Relaxed crystal structures

Bi2Si3O9 (P63/m), relaxed in r2SCAN+rVV10:
{"group": "P6_3/m", "cell": {"a": 6.807, "c": 9.41}, "sites": [["Bi", "4f", "1/3", "2/3", 0.0302], ["Si", "6h", 0.2808, 0.0667, 0.25], ["O", "6h", 0.0576, 0.8093, 0.25], ["O", "12i", 0.0788, 0.6624, 0.6071]]}

DySiO (R-3m), relaxed in r2SCAN+rVV10:
{"group": "R-3m", "cell": {"a": 3.768, "c": 24.866}, "sites": [["Dy", "6c", 0, 0, 0.2239], ["Si", "6c", 0, 0, 0.353], ["O", "6c", 0, 0, 0.1316]]}

Rb2Cd2Si2O7 (P-31m), relaxed in r2SCAN+rVV10:
{"group": "P-31m", "cell": {"a": 5.397, "c": 6.874}, "sites": [["Rb", "2c", "1/3", "2/3", 0], ["Cd", "2d", "1/3", "2/3", 0.5], ["Si", "2e", 0, 0, 0.2471], ["O", "1a", 0, 0, 0], ["O", "6k", 0.2922, 0, 0.3071]]}

Rb2Cd2Si2O7 (C2/c), relaxed in r2SCAN+rVV10:
{"group": "C2/c", "cell": {"a": 10.096, "b": 5.872, "c": 15.083, "beta": 100.64}, "sites": [["Rb", "8f", 0.6941, 0.3372, 0.3087], ["Cd", "8f", 0.9029, 0.8148, 0.4373], ["Si", "8f", 0.047, 0.3331, 0.3504], ["O", "4e", 0, 0.2079, 0.25], ["O", "8f", 0.2064, 0.383, 0.3641], ["O", "8f", 0.9581, 0.5612, 0.3501], ["O", "8f", 0.0154, 0.1398, 0.4219]]}

BaCa2MgSi2O8 (P-3), relaxed in r2SCAN+rVV10:
{"group": "P-3", "cell": {"a": 5.404, "c": 6.778}, "sites": [["Ba", "1a", 0, 0, 0], ["Ca", "2d", "1/3", "2/3", 0.3425], ["Mg", "1b", 0, 0, 0.5], ["Si", "2d", "1/3", "2/3", 0.7737], ["O", "2d", "1/3", "2/3", 0.0101], ["O", "6g", 0.1167, 0.3537, 0.6752]]}

Ga2Si2O7 (C2/c), relaxed in r2SCAN+rVV10:
{"group": "C2/c", "cell": {"a": 6.887, "b": 7.907, "c": 9.536, "beta": 112.55}, "sites": [["Ga", "8f", 0.1878, 0.0692, 0.4799], ["Si", "8f", 0.2441, 0.2498, 0.7964], ["O", "4e", 0, 0.6989, 0.25], ["O", "8f", 0.1124, 0.0895, 0.1105], ["O", "8f", 0.1895, 0.4165, 0.1013], ["O", "8f", 0.2155, 0.2683, 0.3625]]}
